Relaxed structures from a DFT study of CF4 adsorbed on bare bixbyite In2O3(111)

They can include metastable forms and reference structures, such as a clean host or a free molecule. Learned potentials proposed many of the starting structures, and made any amorphous part.

A slab (CF4In48O72), relaxed in r2SCAN+rVV10 with the first 40 atoms held:
125
Lattice="14.3236 0 0 -7.1618 12.4046 0 0 0 25" pbc="T T F"
O -0.072 6.263 5
O 1.769 9.211 5
O -1.705 9.331 5
O 3.417 6.011 5.369
O -3.668 6.436 5.37
O 0.243 12.359 5.369
O 10.505 0.03 5.508
O 8.788 2.981 5.468
O 1.933 3.287 5.507
O 5.347 3.3 5.468
O 7.343 6.12 5.468
O 9.039 9.083 5.508
In -0.003 8.268 5.784
In 6.966 1.944 5.857
In 9.152 5.06 5.857
In 5.36 5.396 5.857
In -1.804 5.543 5.966
In 3.259 8.071 5.965
In -1.462 11.191 5.966
In 10.611 2.016 6.104
In 3.6 2.203 6.105
In 1.517 5.307 6.093
In 7.268 8.181 6.105
In -3.327 8.433 6.094
In 1.802 11.065 6.093
In 0.326 2.225 6.333
In -5.4 11.005 6.333
In 5.066 11.575 6.333
O 1.904 0.682 6.372
O 12.775 1.308 6.37
O 6.798 10.41 6.373
O 5.116 0.781 6.595
O 11.085 4.04 6.595
O 5.277 7.579 6.595
O -0.346 4.232 6.854
O 3.665 9.989 6.854
O -3.326 10.585 6.854
O 1.596 7.308 7.069
O -1.633 7.364 7.07
O 0.03 10.133 7.069
O 7.218 2.198 7.958
O 5.454 5.051 7.959
O 8.807 5.152 7.959
O 10.517 1.814 8.234
O 3.471 2.385 8.235
O 7.489 8.201 8.234
O 1.931 4.866 8.37
O -3.916 8.295 8.369
O 1.977 11.643 8.37
O 0.31 1.988 8.467
O -5.598 11.139 8.468
O 5.28 11.68 8.467
In 2.046 0.824 8.83
In 5.348 1.289 8.755
In 12.583 1.36 8.828
In 10.528 3.986 8.755
In 5.602 7.124 8.755
In 6.85 10.217 8.829
In -0.002 4.134 8.974
In 7.159 4.133 8.973
In -3.585 10.335 8.973
In 3.578 10.336 8.974
In 1.738 6.908 9.117
In -2.051 7.442 9.118
In 0.307 10.454 9.12
In 8.716 1.142 9.194
In 3.792 4.28 9.193
In 8.97 6.977 9.193
O -0.313 6.281 9.481
O 1.879 8.991 9.48
O -1.572 9.532 9.476
O -1.934 3.402 9.577
O 5.18 9.028 9.578
O -3.252 12.376 9.578
O 6.828 0.067 9.714
O 10.848 5.881 9.714
O 3.802 6.453 9.714
O 5.513 3.115 9.989
O 8.864 3.217 9.988
O 7.101 6.069 9.989
O 1.629 0.902 10.88
O 12.729 0.96 10.877
O 7.126 10.539 10.879
O 0.343 4.036 11.095
O -3.842 10.086 11.093
O 3.492 10.684 11.094
O 9.041 0.688 11.353
O 3.236 4.226 11.354
O 9.202 7.485 11.353
In -0.33 6.044 11.615
O 1.544 6.961 11.583
O -1.91 7.585 11.578
In 2.091 9.099 11.615
In -1.767 9.668 11.61
O 0.356 10.261 11.561
In 7.05 0.085 11.845
In 10.72 6.063 11.843
In 3.709 6.252 11.843
In -1.52 2.962 11.852
In 5.355 9.608 11.854
In -3.839 12.238 11.854
In 11.062 0.199 11.975
In 1.8 2.725 11.982
In 8.619 9.48 11.981
In 8.96 2.87 12.088
In 5.168 3.207 12.09
In 7.354 6.323 12.09
In 7.16 12.403 12.163
O -1.936 4.982 12.443
O 3.816 8.236 12.439
O -1.885 11.588 12.441
O 6.976 2.147 12.486
O 8.973 4.967 12.482
O 5.532 5.286 12.482
O 3.664 1.831 12.581
O 10.905 2.261 12.571
O 6.915 8.313 12.582
O 0.068 2.005 12.949
O -5.462 11.34 12.949
O 5.387 11.462 12.95
F 2.348 10.343 14.293
F 9.781 0.071 14.549
F 0.624 11.643 14.482
C 1.876 11.432 14.892
F 1.895 11.27 16.191

A slab (CF4In48O72), relaxed in r2SCAN+rVV10 with the first 40 atoms held:
125
Lattice="14.3236 0 0 -7.1618 12.4046 0 0 0 25" pbc="T T F"
O -0.072 6.263 5
O 1.769 9.211 5
O -1.705 9.331 5
O 3.417 6.011 5.369
O -3.668 6.436 5.37
O 0.243 12.359 5.369
O 10.505 0.03 5.508
O 8.788 2.981 5.468
O 1.933 3.287 5.507
O 5.347 3.3 5.468
O 7.343 6.12 5.468
O 9.039 9.083 5.508
In -0.003 8.268 5.784
In 6.966 1.944 5.857
In 9.152 5.06 5.857
In 5.36 5.396 5.857
In -1.804 5.543 5.966
In 3.259 8.071 5.965
In -1.462 11.191 5.966
In 10.611 2.016 6.104
In 3.6 2.203 6.105
In 1.517 5.307 6.093
In 7.268 8.181 6.105
In -3.327 8.433 6.094
In 1.802 11.065 6.093
In 0.326 2.225 6.333
In -5.4 11.005 6.333
In 5.066 11.575 6.333
O 1.904 0.682 6.372
O 12.775 1.308 6.37
O 6.798 10.41 6.373
O 5.116 0.781 6.595
O 11.085 4.04 6.595
O 5.277 7.579 6.595
O -0.346 4.232 6.854
O 3.665 9.989 6.854
O -3.326 10.585 6.854
O 1.596 7.308 7.069
O -1.633 7.364 7.07
O 0.03 10.133 7.069
O 7.219 2.197 7.958
O 5.455 5.05 7.958
O 8.807 5.152 7.958
O 10.517 1.814 8.234
O 3.471 2.384 8.234
O 7.489 8.202 8.234
O 1.929 4.867 8.369
O -3.915 8.297 8.37
O 1.978 11.644 8.369
O 0.309 1.987 8.468
O -5.597 11.139 8.468
O 5.28 11.68 8.468
In 2.046 0.825 8.83
In 5.349 1.289 8.755
In 12.582 1.36 8.83
In 10.528 3.987 8.754
In 5.602 7.124 8.754
In 6.85 10.217 8.83
In -0.003 4.134 8.974
In 7.16 4.133 8.973
In -3.583 10.337 8.975
In 3.578 10.336 8.974
In 1.736 6.908 9.12
In -2.051 7.443 9.118
In 0.307 10.455 9.117
In 8.717 1.143 9.192
In 3.791 4.28 9.19
In 8.97 6.977 9.192
O -0.317 6.279 9.479
O 1.876 8.995 9.479
O -1.569 9.532 9.482
O -1.935 3.401 9.578
O 5.179 9.029 9.578
O -3.252 12.376 9.58
O 6.829 0.064 9.714
O 10.846 5.883 9.712
O 3.802 6.454 9.71
O 5.515 3.113 9.987
O 8.866 3.217 9.989
O 7.101 6.069 9.988
O 1.629 0.904 10.88
O 12.724 0.96 10.88
O 7.126 10.54 10.879
O 0.34 4.036 11.094
O -3.84 10.088 11.096
O 3.491 10.682 11.095
O 3.237 4.223 11.343
O 9.041 0.688 11.352
O 9.201 7.486 11.352
In -0.333 6.041 11.614
O 1.544 6.959 11.566
O -1.909 7.585 11.584
In 2.091 9.095 11.614
In -1.766 9.666 11.617
O 0.359 10.261 11.583
In 7.052 0.085 11.843
In 10.716 6.063 11.841
In 3.709 6.248 11.84
In -1.523 2.961 11.855
In 5.354 9.606 11.855
In -3.84 12.241 11.856
In 11.06 0.195 11.982
In 1.799 2.729 11.98
In 8.619 9.481 11.982
In 8.958 2.87 12.09
In 5.165 3.206 12.088
In 7.352 6.322 12.089
In 14.321 0 12.164
O -1.944 4.977 12.436
O 3.814 8.235 12.443
O -1.883 11.59 12.442
O 6.974 2.146 12.481
O 8.97 4.967 12.481
O 5.532 5.285 12.48
O 3.661 1.833 12.585
O 10.901 2.254 12.582
O 6.914 8.313 12.581
O -5.463 11.341 12.949
O 5.388 11.461 12.949
O 0.068 2.007 12.951
F 0.526 5.534 14.284
F 2.692 5.606 14.335
F 1.533 7.397 14.734
C 1.575 6.089 14.892
F 1.56 5.78 16.165

A slab (CF4In48O72), relaxed in r2SCAN+rVV10 with the first 40 atoms held:
125
Lattice="14.3236 0 0 -7.1618 12.4046 0 0 0 25" pbc="T T F"
O -0.072 6.263 5
O 1.769 9.211 5
O -1.705 9.331 5
O 3.417 6.011 5.369
O -3.668 6.436 5.37
O 0.243 12.359 5.369
O 10.505 0.03 5.508
O 8.788 2.981 5.468
O 1.933 3.287 5.507
O 5.347 3.3 5.468
O 7.343 6.12 5.468
O 9.039 9.083 5.508
In -0.003 8.268 5.784
In 6.966 1.944 5.857
In 9.152 5.06 5.857
In 5.36 5.396 5.857
In -1.804 5.543 5.966
In 3.259 8.071 5.965
In -1.462 11.191 5.966
In 10.611 2.016 6.104
In 3.6 2.203 6.105
In 1.517 5.307 6.093
In 7.268 8.181 6.105
In -3.327 8.433 6.094
In 1.802 11.065 6.093
In 0.326 2.225 6.333
In -5.4 11.005 6.333
In 5.066 11.575 6.333
O 1.904 0.682 6.372
O 12.775 1.308 6.37
O 6.798 10.41 6.373
O 5.116 0.781 6.595
O 11.085 4.04 6.595
O 5.277 7.579 6.595
O -0.346 4.232 6.854
O 3.665 9.989 6.854
O -3.326 10.585 6.854
O 1.596 7.308 7.069
O -1.633 7.364 7.07
O 0.03 10.133 7.069
O 7.22 2.196 7.958
O 5.455 5.05 7.958
O 8.806 5.152 7.958
O 10.518 1.813 8.234
O 3.472 2.384 8.234
O 7.489 8.202 8.234
O 1.929 4.867 8.368
O -3.915 8.297 8.37
O 1.978 11.643 8.37
O 0.309 1.988 8.468
O -5.597 11.139 8.468
O 5.28 11.68 8.468
In 2.046 0.825 8.831
In 5.349 1.289 8.754
In 12.582 1.36 8.83
In 10.528 3.987 8.754
In 5.601 7.124 8.754
In 6.85 10.217 8.83
In -0.002 4.134 8.975
In 7.16 4.133 8.973
In -3.583 10.337 8.975
In 3.578 10.335 8.975
In 1.736 6.907 9.119
In -2.051 7.443 9.118
In 0.307 10.454 9.118
In 8.717 1.143 9.192
In 3.791 4.279 9.189
In 8.97 6.978 9.191
O -0.316 6.28 9.48
O 1.875 8.994 9.481
O -1.569 9.533 9.482
O -1.935 3.401 9.577
O 5.18 9.029 9.578
O -3.251 12.377 9.58
O 6.83 0.064 9.713
O 10.846 5.883 9.711
O 3.801 6.455 9.71
O 5.517 3.111 9.986
O 8.867 3.216 9.988
O 7.1 6.069 9.988
O 1.629 0.905 10.881
O 12.724 0.961 10.881
O 7.126 10.54 10.88
O 0.34 4.038 11.096
O -3.84 10.088 11.096
O 3.492 10.681 11.096
O 3.239 4.22 11.336
O 9.042 0.688 11.352
O 9.2 7.486 11.351
In -0.335 6.042 11.616
O 1.543 6.958 11.574
O -1.91 7.585 11.584
In 2.091 9.094 11.615
In -1.766 9.667 11.617
O 0.359 10.261 11.583
In 7.052 0.085 11.842
In 10.714 6.063 11.841
In 3.706 6.246 11.84
In -1.523 2.961 11.855
In 5.354 9.605 11.855
In -3.84 12.242 11.857
In 11.06 0.195 11.982
In 1.8 2.73 11.98
In 8.619 9.481 11.982
In 8.958 2.87 12.09
In 5.166 3.206 12.086
In 7.35 6.323 12.089
In -0.002 0.001 12.164
O -1.947 4.977 12.434
O 3.815 8.233 12.442
O -1.883 11.591 12.442
O 6.975 2.145 12.48
O 8.968 4.967 12.48
O 5.529 5.285 12.481
O 3.661 1.834 12.586
O 10.9 2.254 12.583
O 6.914 8.313 12.582
O -5.462 11.342 12.949
O 5.389 11.461 12.949
O 0.069 2.009 12.952
F 2.526 5.304 14.23
F 0.387 5.638 14.339
F 1.757 7.234 14.848
C 1.555 5.935 14.907
F 1.558 5.524 16.151

A slab (CF4In48O72), relaxed in r2SCAN+rVV10 with the first 40 atoms held:
125
Lattice="14.3236 0 0 -7.1618 12.4046 0 0 0 25" pbc="T T F"
O -0.072 6.263 5
O 1.769 9.211 5
O -1.705 9.331 5
O 3.417 6.011 5.369
O -3.668 6.436 5.37
O 0.243 12.359 5.369
O 10.505 0.03 5.508
O 8.788 2.981 5.468
O 1.933 3.287 5.507
O 5.347 3.3 5.468
O 7.343 6.12 5.468
O 9.039 9.083 5.508
In -0.003 8.268 5.784
In 6.966 1.944 5.857
In 9.152 5.06 5.857
In 5.36 5.396 5.857
In -1.804 5.543 5.966
In 3.259 8.071 5.965
In -1.462 11.191 5.966
In 10.611 2.016 6.104
In 3.6 2.203 6.105
In 1.517 5.307 6.093
In 7.268 8.181 6.105
In -3.327 8.433 6.094
In 1.802 11.065 6.093
In 0.326 2.225 6.333
In -5.4 11.005 6.333
In 5.066 11.575 6.333
O 1.904 0.682 6.372
O 12.775 1.308 6.37
O 6.798 10.41 6.373
O 5.116 0.781 6.595
O 11.085 4.04 6.595
O 5.277 7.579 6.595
O -0.346 4.232 6.854
O 3.665 9.989 6.854
O -3.326 10.585 6.854
O 1.596 7.308 7.069
O -1.633 7.364 7.07
O 0.03 10.133 7.069
O 7.218 2.198 7.958
O 5.452 5.05 7.958
O 8.805 5.151 7.958
O 10.518 1.813 8.234
O 3.471 2.385 8.234
O 7.489 8.201 8.234
O 1.93 4.866 8.369
O -3.914 8.296 8.369
O 1.978 11.643 8.37
O 0.309 1.987 8.468
O -5.598 11.138 8.468
O 5.281 11.679 8.468
In 2.046 0.824 8.83
In 5.348 1.289 8.754
In 12.582 1.359 8.831
In 10.528 3.987 8.754
In 5.601 7.124 8.754
In 6.85 10.216 8.83
In -0.002 4.133 8.974
In 7.159 4.133 8.973
In -3.583 10.336 8.974
In 3.579 10.335 8.975
In 1.736 6.907 9.117
In -2.05 7.443 9.121
In 0.307 10.455 9.117
In 8.717 1.143 9.192
In 3.791 4.28 9.192
In 8.97 6.977 9.19
O -0.312 6.278 9.48
O 1.875 8.993 9.482
O -1.568 9.536 9.479
O -1.935 3.4 9.579
O 5.179 9.028 9.579
O -3.252 12.376 9.578
O 6.83 0.066 9.712
O 10.847 5.88 9.71
O 3.8 6.454 9.714
O 5.512 3.114 9.989
O 8.865 3.216 9.988
O 7.097 6.068 9.987
O 1.629 0.901 10.88
O 12.724 0.959 10.88
O 7.127 10.538 10.88
O 0.341 4.035 11.095
O -3.839 10.088 11.094
O 3.492 10.682 11.096
O 9.198 7.485 11.343
O 9.042 0.689 11.353
O 3.234 4.226 11.352
In -0.334 6.043 11.614
O 1.542 6.959 11.583
O -1.91 7.584 11.566
In 2.09 9.097 11.617
In -1.766 9.669 11.615
O 0.358 10.261 11.585
In 7.052 0.088 11.841
In 10.715 6.063 11.84
In 3.707 6.251 11.843
In -1.522 2.961 11.855
In 5.356 9.606 11.856
In -3.839 12.239 11.854
In 11.06 0.196 11.982
In 1.798 2.725 11.982
In 8.622 9.478 11.98
In 8.959 2.872 12.089
In 5.166 3.207 12.09
In 7.353 6.324 12.087
In 7.16 12.402 12.164
O -1.94 4.98 12.443
O 3.815 8.236 12.442
O -1.882 11.596 12.436
O 6.975 2.149 12.481
O 8.97 4.967 12.48
O 5.53 5.287 12.481
O 3.661 1.833 12.582
O 10.901 2.256 12.581
O 6.916 8.313 12.585
O 0.067 2.003 12.949
O 5.388 11.46 12.949
O -5.46 11.337 12.951
F -3.675 7.26 14.334
F -2.672 9.181 14.277
F -1.548 7.391 14.744
C -2.708 7.999 14.892
F -2.976 8.171 16.163
